Relaxed structures: P42/mnm GeO2(101) on P-3c1 Mg4Ta2O9(0001)

2 cells of GeO2(101) on 2 of Mg4Ta2O9(0001), with [10-1] along [11-20]; the film is strained by +1.1% and −2.3% in the plane and +0.4% along its normal. The learned potential PET-MAD placed the film on the substrate, for up to three pairs of terminations. DFT then relaxed up to 6 Å on each side of the interface, with the rest of the substrate held and the rest of the film rigid, and the same atoms of each slab alone.

The interface (32 Ge, 24 Mg, 118 O and 12 Ta atoms), relaxed in r2SCAN+rVV10:
186
Lattice="5.1353 0 0 0 8.8946 0 0 0 53.76" pbc="T T F"
Mg 0 2.961 6.834
Mg 2.567 7.409 6.834
O 1.677 0.121 7.221
O 4.188 1.387 7.218
O 1.836 2.927 7.221
O 4.245 4.568 7.221
O 1.62 5.834 7.218
O 4.404 7.374 7.221
Ta 2.567 4.443 8.052
Ta 5.135 8.89 8.052
Mg 2.567 1.479 8.583
Mg 5.135 5.926 8.583
O 0.746 1.298 9.538
O 3.316 3.148 9.54
O 1.068 4.444 9.538
O 3.314 5.745 9.538
O 0.749 7.596 9.54
O 3.635 8.892 9.538
Mg 5.134 2.964 10.406
Mg 2.567 7.412 10.406
Ta 0 0 11.032
Ta 2.568 4.447 11.032
O 4.387 1.55 11.852
O 1.6 3.025 11.852
O 4.284 4.32 11.852
O 1.819 5.997 11.852
O 4.167 7.472 11.852
O 1.716 8.768 11.852
Mg 2.568 1.482 12.805
Mg 0 5.93 12.805
Mg 0 2.965 13.256
Mg 2.568 7.412 13.256
O 3.419 0.127 14.209
O 0.968 1.423 14.209
O 3.316 2.897 14.209
O 0.851 4.574 14.209
O 3.536 5.87 14.209
O 0.748 7.345 14.209
Ta 0 0 15.019
Ta 2.568 4.447 15.019
Mg 2.568 1.482 15.688
Mg 0 5.93 15.688
O 1.486 0 16.52
O 4.393 1.287 16.52
O 1.825 3.161 16.52
O 4.053 4.447 16.52
O 1.825 5.734 16.52
O 4.393 7.608 16.52
Mg 0 2.965 17.353
Mg 2.568 7.412 17.353
Ta 0 0 18.022
Ta 2.568 4.447 18.022
O 0.748 1.55 18.832
O 3.536 3.025 18.832
O 0.851 4.32 18.832
O 3.316 5.997 18.832
O 0.968 7.472 18.832
O 3.419 8.768 18.832
Mg 2.568 1.482 19.785
Mg 0 5.93 19.785
Mg 0 2.965 20.236
Mg 2.568 7.412 20.236
O 1.716 0.127 21.189
O 4.167 1.423 21.189
O 1.819 2.897 21.189
O 4.284 4.574 21.189
O 1.6 5.87 21.189
O 4.387 7.345 21.189
Ta 5.134 0 22.013
Ta 2.567 4.448 21.999
Mg 2.567 1.486 22.648
Mg 0.004 5.925 22.644
O 0.764 1.282 23.531
O 3.319 3.158 23.495
O 1.07 4.429 23.479
O 3.327 5.76 23.495
O 3.611 8.874 23.513
O 0.72 7.605 23.551
Mg 0.003 2.98 24.464
Mg 2.543 7.411 24.485
Ta 5.091 0.011 25.019
Ta 2.579 4.452 24.972
O 4.328 1.557 25.706
O 1.8 5.979 25.704
O 4.245 4.332 25.829
O 1.608 3.11 25.86
O 4.133 7.561 25.955
O 1.572 8.787 26.001
Mg 5.132 5.953 26.248
Mg 2.527 1.51 26.281
O 2.988 1.2 28.239
O 0.407 6.167 28.233
O 0.459 1.763 28.276
O 3.013 5.587 28.274
Ge 1.518 0.498 29.013
Ge 4.145 2.396 29.044
Ge 1.563 4.96 29.043
Ge 4.074 6.851 29.016
O 2.571 7.861 29.641
O 0.004 8.387 29.644
O 2.603 3.399 29.662
O 0.033 3.96 29.656
O 1.458 1.161 30.735
O 4.019 1.717 30.736
O 1.443 5.645 30.732
O 4.018 6.189 30.735
Ge 5.074 0.309 31.393
Ge 2.499 2.588 31.39
Ge 5.066 4.767 31.393
Ge 2.504 7.047 31.397
O 0.996 3.403 32.116
O 3.564 3.952 32.117
O 0.996 7.848 32.12
O 3.563 8.402 32.118
O 5.024 1.164 33.091
O 2.454 1.743 33.088
O 5.023 5.614 33.09
O 2.455 6.193 33.091
Ge 3.516 0.343 33.808
Ge 0.947 2.567 33.81
Ge 3.516 4.79 33.808
Ge 0.947 7.014 33.81
O 4.591 3.407 34.538
O 2.026 3.951 34.536
O 4.591 7.855 34.538
O 2.026 8.398 34.536
O 3.467 1.182 35.497
O 0.902 1.724 35.497
O 3.467 5.629 35.497
O 0.902 6.172 35.497
Ge 1.979 0.343 36.226
Ge 4.546 2.567 36.227
Ge 1.979 4.79 36.226
Ge 4.546 7.014 36.227
O 3.054 3.407 36.956
O 0.489 3.951 36.953
O 3.054 7.855 36.956
O 0.489 8.398 36.953
O 1.93 1.182 37.915
O 4.5 1.724 37.914
O 1.93 5.629 37.915
O 4.5 6.172 37.914
Ge 0.442 0.343 38.643
Ge 3.009 2.567 38.645
Ge 0.442 4.79 38.643
Ge 3.009 7.014 38.645
O 1.517 3.407 39.373
O 4.088 3.951 39.371
O 1.517 7.855 39.373
O 4.088 8.398 39.371
O 0.393 1.182 40.332
O 2.963 1.724 40.332
O 0.393 5.629 40.332
O 2.963 6.172 40.332
Ge 4.04 0.343 41.061
Ge 1.472 2.567 41.062
Ge 4.04 4.79 41.061
Ge 1.472 7.014 41.062
O 5.104 3.388 41.784
O 2.536 3.967 41.782
O 5.104 7.836 41.784
O 2.536 8.415 41.782
O 3.988 1.185 42.745
O 1.423 1.724 42.747
O 3.988 5.632 42.745
O 1.423 6.171 42.747
Ge 2.489 0.38 43.478
Ge 5.055 2.526 43.478
Ge 2.489 4.827 43.478
Ge 5.055 6.973 43.478
O 3.554 3.424 44.136
O 0.984 3.931 44.135
O 3.554 7.872 44.136
O 0.984 8.378 44.135
O 2.409 1.14 45.22
O 4.977 1.766 45.22
O 2.409 5.587 45.22
O 4.977 6.214 45.22
Ge 1.023 0.071 45.859
Ge 3.59 2.832 45.859
Ge 1.023 4.518 45.859
Ge 3.59 7.279 45.859
O 2.123 3.322 46.694
O 4.69 4.03 46.694
O 2.123 7.769 46.694
O 4.69 8.477 46.694

The strained slab of P42/mnm GeO2(101) alone (32 Ge and 64 O atoms), relaxed in r2SCAN+rVV10:
96
Lattice="5.1353 0 0 0 8.8946 0 0 0 32" pbc="T T F"
O 2.944 1.122 6.765
O 0.373 1.803 6.767
O 2.945 5.57 6.764
O 0.377 6.252 6.764
Ge 1.475 0.598 7.585
Ge 4.04 2.33 7.587
Ge 1.476 5.046 7.585
Ge 4.044 6.776 7.585
O 2.612 3.384 8.215
O 0.052 3.987 8.216
O 2.622 7.834 8.216
O 0.042 8.442 8.213
O 1.47 1.208 9.302
O 4.041 1.719 9.304
O 1.472 5.654 9.303
O 4.04 6.167 9.302
Ge 5.102 0.314 9.961
Ge 2.534 2.611 9.961
Ge 5.102 4.762 9.961
Ge 2.535 7.059 9.961
O 1.03 3.417 10.689
O 3.6 3.952 10.69
O 1.031 7.866 10.69
O 3.599 8.402 10.689
O 5.047 1.177 11.653
O 2.481 1.753 11.654
O 5.049 5.622 11.655
O 2.48 6.198 11.654
Ge 3.544 0.351 12.376
Ge 0.975 2.575 12.377
Ge 3.544 4.799 12.376
Ge 0.975 7.022 12.377
O 4.619 3.416 13.106
O 2.054 3.959 13.103
O 4.619 7.863 13.106
O 2.054 8.406 13.103
O 3.495 1.19 14.065
O 0.93 1.733 14.064
O 3.495 5.637 14.065
O 0.93 6.18 14.064
Ge 2.007 0.351 14.793
Ge 4.573 2.575 14.794
Ge 2.007 4.799 14.793
Ge 4.573 7.022 14.794
O 3.082 3.416 15.523
O 0.517 3.959 15.521
O 3.082 7.863 15.523
O 0.517 8.406 15.521
O 1.958 1.19 16.482
O 4.528 1.733 16.482
O 1.958 5.637 16.482
O 4.528 6.18 16.482
Ge 0.47 0.351 17.211
Ge 3.037 2.575 17.212
Ge 0.47 4.799 17.211
Ge 3.037 7.022 17.212
O 1.545 3.416 17.941
O 4.115 3.959 17.938
O 1.545 7.863 17.941
O 4.115 8.406 17.938
O 0.421 1.19 18.9
O 2.991 1.733 18.899
O 0.421 5.637 18.9
O 2.991 6.18 18.899
Ge 4.068 0.351 19.628
Ge 1.5 2.575 19.63
Ge 4.068 4.799 19.628
Ge 1.5 7.022 19.63
O 2.564 3.975 20.35
O 2.564 8.423 20.35
O 5.132 3.397 20.351
O 5.132 7.844 20.351
O 4.016 1.193 21.312
O 1.451 1.732 21.314
O 4.016 5.64 21.312
O 1.451 6.18 21.314
Ge 2.516 0.388 22.046
Ge 5.083 2.534 22.045
Ge 2.516 4.835 22.046
Ge 5.083 6.982 22.045
O 3.582 3.433 22.704
O 1.011 3.939 22.703
O 3.582 7.88 22.704
O 1.011 8.387 22.703
O 2.436 1.148 23.787
O 5.004 1.775 23.787
O 2.436 5.595 23.787
O 5.004 6.222 23.787
Ge 1.051 0.079 24.427
Ge 3.618 2.84 24.427
Ge 1.051 4.526 24.427
Ge 3.618 7.287 24.427
O 2.151 3.33 25.261
O 4.718 4.038 25.261
O 2.151 7.778 25.261
O 4.718 8.485 25.261
